Relaxed structures: Fe7InN2

In Fe7InN2, every In atom was replaced by Al, Ga or Tl. Each began in the structure of Fe7InN2, and the atoms and the lattice relaxed within its symmetry.

Fe7InN2 (P4/mmm), spin-polarized, relaxed in PBEsol (VASP) (doubtful):
{"group": "P4/mmm", "cell": {"a": 3.79, "c": 7.401}, "sites": [["Fe", "1a", 0, 0, 0], ["Fe", "1b", 0, 0, 0.5], ["Fe", "1c", 0.5, 0.5, 0], ["Fe", "4i", 0, 0.5, 0.2273], ["In", "1d", 0.5, 0.5, 0.5], ["N", "2g", 0, 0, 0.2474]]}

Fe7InN2 (P4/mmm), spin-polarized, relaxed in SOGGA (VASP):
{"group": "P4/mmm", "cell": {"a": 3.778, "c": 7.384}, "sites": [["Fe", "1a", 0, 0, 0], ["Fe", "1b", 0, 0, 0.5], ["Fe", "1c", 0.5, 0.5, 0], ["Fe", "4i", 0, 0.5, 0.2278], ["In", "1d", 0.5, 0.5, 0.5], ["N", "2g", 0, 0, 0.2475]]}

Fe7InN2 (P4/mmm), spin-polarized, relaxed in WC (Quantum ESPRESSO):
{"group": "P4/mmm", "cell": {"a": 3.801, "c": 7.386}, "sites": [["Fe", "1a", 0, 0, 0], ["Fe", "1b", 0, 0, 0.5], ["Fe", "1c", 0.5, 0.5, 0], ["Fe", "4i", 0, 0.5, 0.2272], ["In", "1d", 0.5, 0.5, 0.5], ["N", "2g", 0, 0, 0.2471]]}

Fe7InN2 (P4/mmm), spin-polarized, relaxed in SCAN (VASP) (doubtful):
{"group": "P4/mmm", "cell": {"a": 3.923, "c": 7.397}, "sites": [["Fe", "1a", 0, 0, 0], ["Fe", "1b", 0, 0, 0.5], ["Fe", "1c", 0.5, 0.5, 0], ["Fe", "4i", 0, 0.5, 0.2262], ["In", "1d", 0.5, 0.5, 0.5], ["N", "2g", 0, 0, 0.2483]]}

Fe7AlN2 (P4/mmm), spin-polarized, relaxed in SCAN (VASP) (doubtful):
{"group": "P4/mmm", "cell": {"a": 3.781, "c": 7.577}, "sites": [["Al", "1d", 0.5, 0.5, 0.5], ["Fe", "1a", 0, 0, 0], ["Fe", "1b", 0, 0, 0.5], ["Fe", "1c", 0.5, 0.5, 0], ["Fe", "4i", 0, 0.5, 0.2511], ["N", "2g", 0, 0, 0.2488]]}

Fe7GaN2 (P4/mmm), spin-polarized, relaxed in SCAN (VASP) (doubtful):
{"group": "P4/mmm", "cell": {"a": 3.785, "c": 7.586}, "sites": [["Fe", "1a", 0, 0, 0], ["Fe", "1b", 0, 0, 0.5], ["Fe", "1c", 0.5, 0.5, 0], ["Fe", "4i", 0, 0.5, 0.2507], ["Ga", "1d", 0.5, 0.5, 0.5], ["N", "2g", 0, 0, 0.2488]]}

Fe7TlN2 (P4/mmm), spin-polarized, relaxed in SOGGA (VASP):
{"group": "P4/mmm", "cell": {"a": 3.798, "c": 7.411}, "sites": [["Fe", "1a", 0, 0, 0], ["Fe", "1b", 0, 0, 0.5], ["Fe", "1c", 0.5, 0.5, 0], ["Fe", "4i", 0, 0.5, 0.2238], ["N", "2g", 0, 0, 0.2468], ["Tl", "1d", 0.5, 0.5, 0.5]]}

Fe7TlN2 (P4/mmm), spin-polarized, relaxed in WC (Quantum ESPRESSO):
{"group": "P4/mmm", "cell": {"a": 3.822, "c": 7.427}, "sites": [["Fe", "1a", 0, 0, 0], ["Fe", "1b", 0, 0, 0.5], ["Fe", "1c", 0.5, 0.5, 0], ["Fe", "4i", 0, 0.5, 0.2226], ["N", "2g", 0, 0, 0.2466], ["Tl", "1d", 0.5, 0.5, 0.5]]}

Fe7TlN2 (P4/mmm), spin-polarized, relaxed in SCAN (VASP) (doubtful):
{"group": "P4/mmm", "cell": {"a": 3.977, "c": 7.506}, "sites": [["Fe", "1a", 0, 0, 0], ["Fe", "1b", 0, 0, 0.5], ["Fe", "1c", 0.5, 0.5, 0], ["Fe", "4i", 0, 0.5, 0.2115], ["N", "2g", 0, 0, 0.2495], ["Tl", "1d", 0.5, 0.5, 0.5]]}

Fe7AlN2 (P4/mmm), held on the lattice of Fe7InN2, spin-polarized, relaxed in PBEsol (VASP):
{"group": "P4/mmm", "cell": {"a": 3.79, "c": 7.4}, "sites": [["Al", "1d", 0.5, 0.5, 0.5], ["Fe", "1a", 0, 0, 0], ["Fe", "1b", 0, 0, 0.5], ["Fe", "1c", 0.5, 0.5, 0], ["Fe", "4i", 0, 0.5, 0.2554], ["N", "2g", 0, 0, 0.249]]}

Fe7AlN2 (P4/mmm), held on the lattice of Fe7InN2, spin-polarized, relaxed in SCAN (VASP) (doubtful):
{"group": "P4/mmm", "cell": {"a": 3.922, "c": 7.398}, "sites": [["Al", "1d", 0.5, 0.5, 0.5], ["Fe", "1a", 0, 0, 0], ["Fe", "1b", 0, 0, 0.5], ["Fe", "1c", 0.5, 0.5, 0], ["Fe", "4i", 0, 0.5, 0.2502], ["N", "2g", 0, 0, 0.2488]]}
